Relaxed structures from a DFT study of an O vacancy holding one H in amorphous Ga2O3

They can include metastable forms and reference structures, such as a clean host or a free molecule. Learned potentials proposed many of the starting structures, and made any amorphous part.

A periodic cell (Ga72HO107, charge -1), relaxed in HSE06:
180
Lattice="12.7443 0 0 0 12.7443 0 0 0 12.7443" pbc="T T T"
O 3.439 11.151 0.21
Ga 7.906 12.092 0.262
O 4.191 3.796 0.498
O 0.99 12.491 0.484
O 8.925 10.548 0.637
Ga 1.666 10.739 0.596
O 10.854 4.029 0.71
O 1.641 5.263 0.691
O 6.234 11.319 0.703
Ga 7.959 7.104 0.809
O 12.598 7.461 0.846
O 9.668 7.804 0.767
Ga 11.852 12.439 0.795
O 5.212 6.308 0.874
O 7.757 5.329 0.993
Ga 8.716 3.73 1.114
Ga 5.91 4.497 1.065
Ga 5.945 9.532 1.09
O 1.041 2.679 1.241
Ga 2.145 1.182 1.311
O 6.927 2.963 1.46
O 8.381 0.554 1.574
O 11.21 1.203 1.617
Ga 12.012 2.914 1.594
Ga 2.666 3.977 1.64
O 11.57 10.8 1.619
Ga 4.531 11.825 1.63
Ga 1.481 6.812 1.745
Ga 11.071 7.406 1.841
O 3.169 7.7 1.801
O 6.99 8.293 1.885
O 1.514 9.941 2.24
Ga 9.78 10.415 2.304
O 5.376 0.507 2.388
O 4.688 10.133 2.42
Ga 6.972 1.443 2.455
O 3.094 2.444 2.526
O 2.871 12.661 2.594
O 9.378 3.188 2.722
Ga 4.498 6.477 2.652
Ga 3.134 9.226 2.856
Ga 9.671 1.199 2.989
O 5.506 4.9 2.954
O 2.838 5.378 2.981
O 10.889 8.898 3.036
H 0.763 7.102 3.087
Ga 12.609 10.261 3.123
O 10.609 6.271 3.16
O 12.132 3.79 3.265
Ga 4.205 1.426 3.488
Ga 10.408 4.502 3.529
O 8.192 10.093 3.465
O 0.19 12.084 3.471
O 10.081 11.938 3.571
Ga 7.012 8.601 3.849
O 5.268 7.702 3.894
O 7.988 1.149 3.978
O 5.724 2.217 4.273
O 8.347 7.333 4.263
Ga 1.784 12.701 4.255
O 10.879 1.677 4.36
Ga 5.647 4.032 4.542
Ga 10.097 8.014 4.545
Ga 11.697 0.087 4.644
Ga 1.924 5.49 4.639
O 2.913 8.961 4.598
Ga 12.694 2.768 4.709
O 0.068 9.796 4.908
Ga 8.994 11.094 4.857
O 3.162 1.218 5.011
O 9.45 4.595 5.139
O 0.546 1.098 5.179
O 1.644 3.67 5.152
Ga 6.866 0.932 5.425
O 2.538 11.519 5.424
Ga 8.16 5.918 5.482
Ga 4.314 8.053 5.549
O 10.011 9.679 5.456
Ga 0.053 6.653 5.645
O 6.658 4.977 5.727
O 3.16 6.529 5.669
O 6.501 9.333 5.678
O 4.312 4.109 5.838
O 5.443 12.369 5.775
O 10.969 7.026 5.879
Ga 1.788 9.812 5.935
O 7.943 12.064 5.972
Ga 3.041 2.807 6.16
O 11.917 3.623 6.167
O 11.055 12.044 6.23
Ga 11.634 10.211 6.356
Ga 3.722 12.707 6.43
Ga 6.53 11.004 6.536
Ga 10.136 3.666 6.595
O 0.893 8.105 6.71
O 5.499 7.191 6.791
O 7.024 2.013 6.909
O 8.37 7.083 6.91
O 3.336 9.131 7.029
Ga 5.096 5.359 7.07
O 0.899 5.694 7.124
O 4.102 1.647 7.283
O 9.802 2.017 7.256
Ga 2.369 6.853 7.348
Ga 6.984 8.266 7.284
O 0.547 10.633 7.343
Ga 0.524 3.982 7.356
Ga 10.779 0.447 7.672
Ga 10.087 7.002 7.677
O 2.047 3.075 7.754
O 11.076 9.063 7.751
O 9.673 4.939 7.863
O 8.086 9.964 7.889
O 2.874 11.964 7.992
O 5.597 10.73 8.121
Ga 5.534 2.298 8.179
O 3.607 5.687 8.201
Ga 8.195 1.479 8.268
Ga 12.706 8.23 8.335
Ga 3.798 10.351 8.321
O 12.468 0.744 8.383
O 5.787 4.146 8.417
Ga 0.994 12.047 8.43
O 11.714 6.664 8.54
O 9.302 0.098 8.768
O 12.36 3.761 8.943
Ga 9.73 9.734 8.969
O 6.413 0.905 9.068
O 1.972 7.432 9.099
O 6.553 8.302 9.174
O 9.431 7.8 9.301
Ga 8.877 4.434 9.435
Ga 2.627 3.036 9.502
Ga 6.988 10.122 9.462
O 10.93 11.153 9.491
O 8.134 2.772 9.637
Ga 11.778 5.345 9.764
Ga 12.511 2.108 9.879
O 7.57 5.605 9.949
Ga 3.103 6.138 9.953
O 0.238 9.028 9.954
O 3.48 9.692 10.027
O 1.556 1.665 10.13
O 4.293 2.622 10.069
Ga 7.843 7.398 10.125
Ga 5.928 4.745 10.186
O 1.036 11.751 10.298
Ga 5.613 0.079 10.446
O 2.202 4.583 10.479
Ga 2.016 8.725 10.532
O 8.63 10.079 10.498
O 10.875 1.68 10.606
O 10.262 4.73 10.595
O 3.877 12.26 10.56
Ga 10.036 12.664 10.556
O 4.829 6.118 10.726
Ga 12.186 10.665 10.801
O 6.093 11.057 10.769
Ga 2.284 0.257 11.1
O 12.676 6.26 11.136
O 8.389 0.236 11.444
Ga 7.536 2.129 11.379
Ga 4.404 10.538 11.418
O 12.577 3.38 11.491
O 6.244 3.679 11.636
O 2.707 7.293 11.55
O 11.067 9.188 11.588
Ga 10.68 3.27 11.729
Ga 0.918 4.807 11.829
Ga 12.421 8.01 11.844
O 5.971 1.172 11.902
O 7.805 7.932 11.883
O 11.288 12.003 11.858
Ga 4.59 2.501 11.956
Ga 9.281 9.22 12.083
O 1.047 9.559 12.088
Ga 4.418 7.197 12.245
O 8.924 2.884 12.266
O 5.014 8.951 12.348
O 3.106 1.303 12.464

A periodic cell (Ga72HO107, charge +1), relaxed in r2SCAN:
180
Lattice="12.7443 0 0 0 12.7443 0 0 0 12.7443" pbc="T T T"
O 3.476 11.196 0.201
Ga 7.98 12.067 0.291
O 4.25 3.702 0.612
O 10.963 3.991 0.634
O 0.945 12.468 0.585
O 1.757 5.358 0.748
O 9.79 7.658 0.719
O 8.999 10.51 0.674
Ga 1.721 10.772 0.679
Ga 8.04 7.062 0.766
O 6.293 11.335 0.757
O 0.993 2.701 0.887
O 5.179 6.307 0.867
Ga 11.831 12.347 0.859
O 7.823 5.298 0.974
Ga 5.993 4.485 1.06
Ga 6 9.538 1.102
Ga 2.068 1.198 1.175
Ga 8.853 3.723 1.181
O 12.635 7.573 1.22
O 7.039 2.961 1.471
O 8.426 0.51 1.624
Ga 12.03 2.824 1.561
Ga 2.663 3.991 1.613
Ga 4.585 11.839 1.644
O 11.208 1.109 1.7
O 7.093 8.289 1.816
O 11.657 10.755 1.837
Ga 10.993 7.209 1.991
O 2.992 7.643 2.131
Ga 1.331 6.676 2.207
O 5.359 0.613 2.353
Ga 7.012 1.43 2.435
O 1.586 10.14 2.409
O 4.713 10.119 2.416
Ga 9.783 10.361 2.367
O 2.846 2.42 2.545
O 2.936 12.63 2.46
Ga 4.532 6.493 2.63
O 9.552 3.116 2.775
O 5.67 4.976 2.961
Ga 3.144 9.264 2.989
Ga 9.681 1.173 3.053
O 3.039 5.279 3.095
H 0.543 5.653 3.07
O 10.693 8.785 3.088
Ga 12.598 9.629 3.126
O 12.2 3.533 3.248
O 10.594 6.101 3.32
Ga 4.184 1.564 3.43
O 8.131 10.122 3.495
O 9.997 11.866 3.594
Ga 7.047 8.61 3.725
Ga 10.537 4.359 3.846
O 5.357 7.743 3.825
O 0.519 8.003 3.825
O 0.352 0.546 3.916
O 7.953 1.189 4.012
Ga 2.01 12.634 4.067
O 5.65 2.291 4.334
O 8.254 7.295 4.257
Ga 5.499 4.089 4.526
O 10.822 1.358 4.597
Ga 12.431 2.309 4.596
Ga 11.589 12.343 4.552
Ga 9.951 7.979 4.661
O 12.449 10.605 4.72
O 3.191 9.275 4.793
O 3.131 1.219 4.947
Ga 2.629 5.416 4.888
Ga 8.897 11.075 4.949
O 9.073 4.508 5.133
Ga 0.078 7.086 5.35
Ga 6.822 1.032 5.457
O 3.827 4.114 5.487
Ga 7.971 5.925 5.512
Ga 4.678 8.302 5.499
O 2.471 11.627 5.474
O 9.898 9.635 5.553
O 11.532 3.848 5.709
O 0.984 5.496 5.748
O 3.389 6.859 5.714
O 6.383 9.444 5.677
O 1.03 2.613 5.813
O 6.354 5.076 5.814
O 5.366 12.469 5.805
O 11.035 7.053 5.858
O 7.86 12.114 6.022
Ga 1.943 9.965 6.125
Ga 2.837 2.733 6.275
O 10.85 11.985 6.305
Ga 3.667 0.049 6.448
Ga 11.543 10.239 6.431
Ga 9.936 3.695 6.585
Ga 6.403 11.107 6.559
O 0.961 8.166 6.669
Ga 0.375 4.035 6.887
O 8.451 7.139 6.859
O 5.66 7.396 6.879
O 6.916 2.112 6.954
Ga 5.215 5.626 7.245
O 0.521 10.688 7.243
O 9.689 2.057 7.302
O 3.304 9.285 7.319
O 3.957 1.724 7.352
Ga 2.703 7.452 7.388
Ga 7.168 8.4 7.353
Ga 10.639 0.466 7.644
O 2.149 3.755 7.742
Ga 10.179 6.908 7.691
O 9.586 4.99 7.85
O 11.153 8.998 7.783
O 8.167 9.993 7.923
O 2.787 12.051 7.991
O 12.4 0.763 8.222
O 3.688 6.061 8.181
O 5.63 10.822 8.217
Ga 8.096 1.512 8.318
Ga 5.427 2.356 8.278
O 11.917 6.502 8.439
Ga 0.036 8.165 8.414
Ga 0.886 12.063 8.413
O 12.247 3.756 8.515
O 5.69 4.239 8.452
Ga 3.823 10.612 8.579
O 9.237 0.143 8.84
O 6.35 0.911 9.049
Ga 9.815 9.714 8.996
O 1.833 7.45 9.076
O 6.646 8.355 9.237
O 9.537 7.758 9.299
Ga 2.605 3.237 9.435
Ga 8.868 4.451 9.45
Ga 7.071 10.164 9.532
O 10.97 11.203 9.466
Ga 12.499 2.187 9.568
O 8.061 2.814 9.688
Ga 11.918 5.237 9.807
O 0.358 9.306 9.814
O 1.557 1.785 9.906
O 7.563 5.634 9.947
O 4.267 2.678 10.032
Ga 3.104 6.241 9.951
Ga 7.932 7.405 10.141
O 3.497 9.678 10.131
Ga 5.94 4.785 10.242
O 1.02 11.883 10.285
O 3.922 12.234 10.417
Ga 5.676 0.068 10.482
O 2.286 4.7 10.543
O 10.268 4.789 10.546
O 8.732 10.095 10.527
O 11.008 1.724 10.587
Ga 1.959 8.784 10.589
Ga 10.064 12.708 10.577
O 4.853 6.176 10.71
Ga 12.199 10.689 10.805
Ga 2.347 0.371 10.873
O 6.149 11.057 10.86
O 12.574 3.802 11.057
O 12.719 6.448 11.244
O 8.411 0.259 11.485
Ga 7.555 2.168 11.468
O 2.73 7.349 11.522
Ga 4.444 10.521 11.488
O 11.164 9.176 11.618
Ga 10.727 3.317 11.653
O 6.228 3.726 11.702
O 5.964 1.205 11.91
Ga 4.577 2.526 11.939
Ga 0.996 4.985 11.896
O 7.88 7.96 11.887
O 11.256 11.965 11.907
Ga 9.372 9.204 12.103
Ga 4.442 7.208 12.219
Ga 12.464 8.037 12.188
O 1.045 9.553 12.189
O 3.081 1.308 12.336
O 8.988 2.907 12.281
O 5.043 8.945 12.395

A periodic cell (Ga72HO107, charge +1), relaxed in HSE06:
180
Lattice="12.7443 0 0 0 12.7443 0 0 0 12.7443" pbc="T T T"
O 3.483 11.192 0.206
Ga 7.982 12.062 0.295
O 4.249 3.709 0.593
O 10.951 3.955 0.636
O 0.948 12.453 0.6
O 9.787 7.659 0.733
O 9.004 10.508 0.677
Ga 1.728 10.763 0.682
O 1.745 5.344 0.753
Ga 8.048 7.051 0.758
O 6.296 11.323 0.759
O 0.992 2.683 0.921
O 5.162 6.303 0.866
Ga 11.837 12.338 0.863
O 7.812 5.291 0.971
Ga 5.981 4.484 1.069
Ga 5.992 9.531 1.1
Ga 2.076 1.188 1.171
Ga 8.833 3.708 1.166
O 12.629 7.552 1.22
O 7.021 2.956 1.468
O 8.418 0.509 1.625
Ga 12.025 2.806 1.567
Ga 2.667 3.983 1.609
O 11.205 1.094 1.706
Ga 4.585 11.828 1.653
O 7.088 8.277 1.799
O 11.655 10.754 1.849
Ga 10.992 7.216 2.002
Ga 1.328 6.67 2.201
O 2.985 7.634 2.159
O 5.361 0.592 2.369
Ga 7.005 1.425 2.432
O 1.587 10.127 2.407
O 4.704 10.105 2.408
Ga 9.786 10.357 2.369
O 2.879 2.409 2.521
O 2.931 12.626 2.468
Ga 4.523 6.487 2.627
O 9.524 3.112 2.765
O 5.66 4.975 2.96
Ga 3.138 9.259 3.003
Ga 9.67 1.173 3.051
O 3.041 5.265 3.096
H 0.561 5.659 3.104
O 10.69 8.785 3.096
Ga 12.598 9.638 3.139
O 12.166 3.524 3.251
O 10.592 6.093 3.31
Ga 4.191 1.555 3.431
O 8.131 10.096 3.493
O 9.984 11.858 3.598
Ga 7.058 8.581 3.701
Ga 10.513 4.354 3.819
O 5.365 7.737 3.818
O 0.503 8.011 3.832
O 0.346 0.554 3.948
O 7.94 1.184 4.007
Ga 2.004 12.651 4.073
O 5.646 2.295 4.332
O 8.265 7.291 4.268
Ga 5.495 4.09 4.525
O 10.812 1.359 4.586
Ga 12.419 2.318 4.61
Ga 11.575 12.349 4.553
Ga 9.951 7.995 4.674
O 12.434 10.617 4.72
O 3.207 9.282 4.804
O 3.135 1.222 4.944
Ga 2.625 5.422 4.885
Ga 8.882 11.061 4.938
O 9.091 4.509 5.139
Ga 0.083 7.095 5.358
Ga 6.819 1.022 5.456
O 3.828 4.125 5.487
Ga 7.979 5.918 5.517
Ga 4.69 8.293 5.491
O 2.475 11.632 5.468
O 9.899 9.647 5.559
O 11.549 3.831 5.728
O 3.382 6.868 5.708
O 6.381 9.436 5.698
O 1.045 2.629 5.798
O 6.361 5.071 5.808
O 0.987 5.505 5.752
O 5.366 12.467 5.81
O 11.039 7.067 5.861
O 7.848 12.097 6.007
Ga 1.961 9.978 6.14
Ga 2.844 2.741 6.272
O 10.864 12.001 6.314
Ga 3.668 0.052 6.442
Ga 11.547 10.256 6.434
Ga 9.953 3.698 6.587
Ga 6.394 11.102 6.561
O 0.964 8.173 6.675
Ga 0.388 4.034 6.886
O 8.452 7.136 6.857
O 5.662 7.384 6.871
O 6.914 2.09 6.957
Ga 5.213 5.622 7.24
O 0.53 10.698 7.24
O 3.963 1.726 7.34
O 9.691 2.065 7.301
Ga 7.166 8.398 7.345
O 3.303 9.294 7.331
Ga 2.707 7.464 7.384
Ga 10.642 0.479 7.647
O 2.154 3.747 7.741
Ga 10.183 6.908 7.688
O 9.597 4.993 7.848
O 11.161 9.02 7.785
O 8.16 9.991 7.929
O 2.79 12.054 7.983
O 12.399 0.767 8.23
O 3.687 6.07 8.17
O 5.627 10.831 8.222
Ga 8.101 1.52 8.318
Ga 5.425 2.353 8.277
O 5.682 4.237 8.447
Ga 0.036 8.177 8.416
Ga 0.89 12.072 8.411
O 12.269 3.767 8.523
O 11.915 6.517 8.452
Ga 3.824 10.621 8.587
O 9.25 0.166 8.847
Ga 9.804 9.716 8.991
O 6.355 0.931 9.067
O 1.842 7.464 9.074
O 6.651 8.35 9.227
O 9.537 7.763 9.283
Ga 2.599 3.244 9.438
Ga 8.875 4.458 9.445
Ga 7.064 10.156 9.531
O 10.947 11.202 9.483
Ga 12.499 2.196 9.57
O 8.068 2.824 9.677
Ga 11.922 5.245 9.81
O 0.355 9.304 9.827
O 1.552 1.795 9.91
O 7.569 5.638 9.933
Ga 3.109 6.247 9.939
O 4.255 2.676 10.027
Ga 7.94 7.409 10.129
O 3.486 9.696 10.138
Ga 5.95 4.79 10.23
O 1.019 11.89 10.278
O 3.919 12.239 10.416
Ga 5.669 0.068 10.479
O 2.286 4.713 10.533
O 10.274 4.786 10.539
O 8.72 10.068 10.527
O 11.017 1.733 10.594
Ga 1.962 8.783 10.589
Ga 10.068 12.719 10.585
O 4.857 6.173 10.699
Ga 12.189 10.691 10.799
Ga 2.346 0.377 10.862
O 6.139 11.059 10.851
O 12.576 3.822 11.065
O 12.726 6.463 11.244
Ga 7.546 2.173 11.45
O 8.418 0.255 11.494
O 2.746 7.349 11.511
Ga 4.445 10.52 11.491
O 11.167 9.182 11.636
Ga 10.725 3.321 11.65
O 6.224 3.719 11.677
O 5.963 1.208 11.898
Ga 4.577 2.527 11.927
Ga 1.003 5.007 11.886
O 7.904 7.937 11.879
O 11.27 11.973 11.907
Ga 9.374 9.201 12.106
Ga 4.454 7.203 12.205
Ga 12.47 8.045 12.196
O 1.061 9.536 12.199
O 3.073 1.309 12.328
O 8.974 2.914 12.264
O 5.047 8.94 12.389

A periodic cell (Ga72HO107, charge +1), relaxed in r2SCAN:
180
Lattice="12.7443 0 0 0 12.7443 0 0 0 12.7443" pbc="T T T"
O 3.46 11.156 0.23
Ga 7.92 12.072 0.243
O 4.128 3.807 0.503
Ga 1.712 10.717 0.635
O 0.962 12.427 0.552
O 11.027 3.974 0.708
O 9.749 7.762 0.748
O 8.945 10.531 0.673
O 6.255 11.329 0.736
Ga 8.02 7.079 0.778
Ga 11.835 12.334 0.822
O 1.555 5.324 0.944
O 5.084 6.351 0.937
O 7.653 5.326 0.991
O 1.051 2.625 1.055
Ga 8.498 3.673 1.123
Ga 5.796 4.548 1.111
Ga 5.99 9.531 1.092
Ga 2.14 1.13 1.293
O 12.649 7.52 1.38
O 8.344 0.562 1.548
O 6.776 2.961 1.503
O 11.201 1.107 1.639
Ga 12.072 2.768 1.594
H 10.764 5.107 1.622
Ga 4.549 11.818 1.649
Ga 2.613 3.963 1.669
O 11.545 10.677 1.7
O 7.088 8.304 1.841
Ga 10.942 7.398 2.061
O 2.993 7.672 2.162
O 1.565 10.022 2.33
O 5.32 0.533 2.405
Ga 6.929 1.401 2.448
Ga 1.384 6.674 2.406
O 4.731 10.121 2.426
Ga 9.726 10.364 2.382
O 10.479 5.655 2.461
O 2.995 2.436 2.566
O 9.293 3.044 2.624
O 2.856 12.662 2.641
Ga 4.454 6.546 2.732
Ga 9.608 1.109 2.958
O 5.441 4.942 3.007
Ga 3.166 9.311 2.981
O 2.78 5.347 3.15
O 10.63 8.781 3.22
Ga 12.664 10.347 3.167
O 12.168 3.675 3.257
Ga 4.148 1.434 3.518
O 0.14 12.161 3.503
Ga 10.375 4.129 3.611
O 8.144 10.129 3.56
O 10.039 11.94 3.579
Ga 7.066 8.579 3.765
O 5.375 7.751 3.882
O 7.894 1.066 3.987
O 8.384 7.275 4.201
Ga 1.748 0.013 4.285
O 10.726 1.73 4.368
O 5.641 2.24 4.362
Ga 5.64 4.045 4.57
Ga 11.643 0.191 4.674
Ga 0.082 2.825 4.754
O 3.134 9.212 4.752
Ga 9.914 8.181 4.877
O 0.028 9.745 4.899
Ga 8.937 11.225 4.92
Ga 2.576 5.229 5.03
O 3.146 1.212 5.069
O 1.767 3.54 5.103
O 9.448 4.565 5.127
O 0.49 1.126 5.247
Ga 0.202 7.11 5.183
Ga 6.799 0.97 5.473
Ga 8.168 5.909 5.493
O 2.462 11.591 5.487
O 3.397 6.785 5.612
Ga 4.614 8.27 5.587
O 9.928 9.836 5.638
O 11.105 7.044 5.734
O 6.406 9.369 5.744
O 4.169 4.249 5.799
O 6.666 4.947 5.78
O 5.391 12.383 5.825
Ga 1.824 9.895 5.998
O 11.961 3.758 6.101
O 7.896 12.132 6.089
O 11.02 12.097 6.235
Ga 3.025 2.751 6.272
O 1.188 5.766 6.362
Ga 11.646 10.27 6.408
Ga 3.682 12.7 6.484
Ga 10.205 3.687 6.616
Ga 6.477 11.049 6.602
O 0.968 8.199 6.658
O 5.711 7.21 6.823
O 8.597 7.23 6.762
O 6.965 2.053 6.959
Ga 5.171 5.445 7.118
O 3.382 9.095 7.196
O 9.817 2.054 7.269
Ga 0.521 4.328 7.3
Ga 2.557 7.205 7.269
Ga 7.144 8.309 7.341
O 0.533 10.735 7.288
O 4.046 1.653 7.38
Ga 10.785 0.477 7.688
Ga 10.268 6.935 7.685
O 11.159 8.96 7.734
O 2.063 3.38 7.789
O 9.655 4.996 7.808
O 8.149 9.959 7.922
O 2.869 11.949 8.049
O 3.639 5.893 8.134
O 5.63 10.767 8.227
Ga 8.192 1.51 8.265
Ga 5.488 2.3 8.304
O 12.48 0.78 8.384
O 5.714 4.171 8.44
Ga 0.065 8.168 8.376
O 11.949 6.491 8.496
Ga 3.829 10.383 8.457
Ga 0.978 12.053 8.478
O 9.329 0.156 8.815
O 12.314 3.839 8.793
Ga 9.809 9.691 8.957
O 6.445 0.925 9.136
O 1.851 7.396 9.056
O 6.649 8.301 9.216
O 9.552 7.736 9.291
Ga 8.928 4.465 9.416
O 10.97 11.156 9.436
Ga 2.614 3.138 9.546
Ga 7.062 10.118 9.528
O 8.171 2.807 9.636
Ga 12.528 2.2 9.751
O 0.376 9.28 9.795
O 7.589 5.614 9.896
Ga 3.135 6.191 9.906
Ga 11.908 5.322 9.979
O 1.549 1.76 10.149
O 4.277 2.604 10.073
Ga 7.951 7.382 10.139
O 3.492 9.633 10.109
Ga 5.965 4.77 10.203
O 1.05 11.82 10.351
Ga 5.668 0.043 10.498
O 2.252 4.681 10.547
O 8.74 10.053 10.516
O 3.922 12.227 10.54
O 10.243 4.827 10.623
Ga 1.962 8.702 10.56
Ga 10.081 12.705 10.573
O 10.986 1.749 10.68
O 4.872 6.153 10.703
Ga 12.192 10.644 10.769
O 6.16 11.027 10.856
Ga 2.336 0.303 11.044
O 12.564 3.809 11.26
O 12.728 6.48 11.343
O 8.424 0.254 11.448
Ga 7.56 2.129 11.357
O 2.723 7.265 11.515
Ga 4.427 10.517 11.458
O 6.234 3.675 11.639
Ga 10.698 3.343 11.733
O 11.199 9.163 11.675
O 6.002 1.169 11.94
O 7.873 7.934 11.881
O 11.267 11.948 11.867
Ga 4.608 2.496 11.973
Ga 1.027 5.024 11.969
Ga 9.379 9.219 12.111
Ga 4.434 7.194 12.209
O 1.096 9.448 12.196
O 8.927 2.935 12.276
Ga 12.501 8.053 12.332
O 5.023 8.936 12.387
O 3.145 1.259 12.465

A periodic cell (Ga72HO107, charge +1), relaxed in HSE06:
180
Lattice="12.7443 0 0 0 12.7443 0 0 0 12.7443" pbc="T T T"
O 3.471 11.16 0.234
Ga 7.931 12.06 0.237
O 4.14 3.811 0.49
Ga 1.723 10.718 0.638
O 0.964 12.415 0.57
O 11.028 3.94 0.707
O 9.746 7.739 0.748
O 8.953 10.519 0.675
O 6.268 11.313 0.735
Ga 8.023 7.058 0.761
Ga 11.84 12.32 0.83
O 1.564 5.319 0.942
O 5.058 6.351 0.947
O 7.631 5.313 0.981
O 1.051 2.615 1.086
Ga 8.467 3.654 1.103
Ga 5.779 4.554 1.148
Ga 5.988 9.519 1.087
Ga 2.148 1.129 1.289
O 12.643 7.502 1.386
O 8.325 0.557 1.539
O 6.75 2.958 1.503
O 11.197 1.084 1.647
Ga 12.066 2.74 1.597
H 10.761 5.08 1.629
Ga 4.569 11.807 1.642
Ga 2.622 3.963 1.661
O 11.551 10.67 1.718
O 7.082 8.281 1.82
Ga 10.936 7.37 2.06
O 2.979 7.677 2.199
O 1.576 10.033 2.337
O 5.308 0.518 2.419
Ga 6.91 1.392 2.432
Ga 1.379 6.668 2.417
O 4.728 10.112 2.412
Ga 9.732 10.346 2.384
O 3.028 2.444 2.544
O 10.482 5.625 2.458
O 9.264 3.031 2.602
Ga 4.44 6.55 2.74
O 2.841 12.683 2.657
Ga 9.578 1.091 2.95
O 5.435 4.952 3.024
Ga 3.167 9.318 2.998
O 2.778 5.35 3.152
O 10.616 8.754 3.211
Ga 12.678 10.353 3.175
O 12.145 3.645 3.26
Ga 4.134 1.428 3.524
O 0.124 12.157 3.525
Ga 10.352 4.085 3.602
O 8.141 10.088 3.557
O 10.005 11.923 3.567
Ga 7.077 8.539 3.735
O 5.379 7.754 3.878
O 7.858 1.059 3.972
O 8.389 7.261 4.214
Ga 1.732 0.024 4.286
O 10.666 1.72 4.357
O 5.618 2.243 4.375
Ga 5.642 4.045 4.578
Ga 11.625 0.216 4.665
Ga 0.118 2.865 4.754
O 3.166 9.252 4.768
Ga 9.917 8.18 4.875
O 0.034 9.737 4.9
Ga 8.918 11.199 4.906
Ga 2.581 5.255 5.035
O 3.131 1.227 5.078
O 1.792 3.562 5.103
O 9.462 4.559 5.127
O 0.471 1.156 5.207
Ga 0.206 7.12 5.195
Ga 6.784 0.961 5.467
Ga 8.18 5.897 5.504
O 2.438 11.612 5.497
O 3.381 6.818 5.61
Ga 4.629 8.276 5.585
O 9.937 9.838 5.626
O 11.109 7.056 5.743
O 4.175 4.276 5.804
O 6.678 4.938 5.779
O 6.39 9.366 5.771
O 5.373 12.385 5.829
Ga 1.832 9.905 6.011
O 11.981 3.754 6.112
O 7.873 12.108 6.061
O 11.04 12.107 6.229
Ga 3.044 2.77 6.276
O 1.187 5.774 6.361
Ga 11.653 10.276 6.401
Ga 3.669 12.714 6.482
Ga 10.223 3.693 6.613
Ga 6.452 11.048 6.598
O 0.97 8.206 6.665
O 5.714 7.201 6.813
O 8.597 7.225 6.764
O 6.962 2.019 6.966
Ga 5.173 5.447 7.123
O 3.372 9.115 7.209
O 9.829 2.063 7.26
Ga 0.536 4.338 7.307
Ga 2.567 7.234 7.277
Ga 7.144 8.31 7.334
O 0.534 10.735 7.295
O 4.058 1.664 7.373
Ga 10.791 0.488 7.675
Ga 10.278 6.943 7.681
O 11.163 8.978 7.735
O 2.076 3.391 7.789
O 9.675 5.001 7.803
O 8.149 9.957 7.929
O 2.865 11.96 8.048
O 3.646 5.919 8.134
O 5.626 10.779 8.233
Ga 8.209 1.521 8.26
Ga 5.491 2.298 8.314
O 12.48 0.78 8.384
O 5.706 4.17 8.439
Ga 0.064 8.182 8.381
O 11.949 6.508 8.512
Ga 3.827 10.401 8.466
Ga 0.976 12.054 8.48
O 9.349 0.175 8.81
O 12.335 3.852 8.8
Ga 9.801 9.692 8.955
O 1.856 7.411 9.06
O 6.462 0.96 9.178
O 6.655 8.299 9.205
O 9.556 7.74 9.279
Ga 8.94 4.476 9.408
Ga 7.059 10.112 9.525
O 10.951 11.153 9.459
O 8.199 2.817 9.619
Ga 2.61 3.147 9.55
Ga 12.527 2.208 9.746
O 0.372 9.281 9.812
O 7.598 5.62 9.879
Ga 3.139 6.199 9.904
Ga 11.914 5.33 9.988
O 1.544 1.771 10.143
O 4.262 2.594 10.07
Ga 7.959 7.388 10.124
O 3.482 9.651 10.114
Ga 5.979 4.778 10.193
O 1.049 11.831 10.35
Ga 5.667 0.043 10.505
O 2.256 4.691 10.544
O 8.73 10.024 10.518
O 3.924 12.23 10.542
O 10.25 4.825 10.619
Ga 1.964 8.706 10.562
Ga 10.091 12.71 10.573
O 10.998 1.754 10.683
O 4.875 6.145 10.704
Ga 12.184 10.645 10.773
O 6.154 11.026 10.847
Ga 2.341 0.315 11.027
Ga 7.556 2.125 11.325
O 12.565 3.828 11.261
O 8.434 0.244 11.446
O 12.736 6.489 11.35
O 2.738 7.271 11.505
Ga 4.429 10.517 11.459
O 6.242 3.647 11.589
Ga 10.696 3.344 11.731
O 11.205 9.165 11.698
O 6.004 1.164 11.944
O 7.891 7.911 11.871
O 11.279 11.953 11.871
Ga 4.62 2.497 11.962
Ga 1.031 5.034 11.967
Ga 9.383 9.205 12.113
Ga 4.441 7.189 12.204
O 1.112 9.437 12.211
O 8.916 2.933 12.259
Ga 12.51 8.058 12.345
O 5.026 8.931 12.381
O 3.136 1.265 12.455
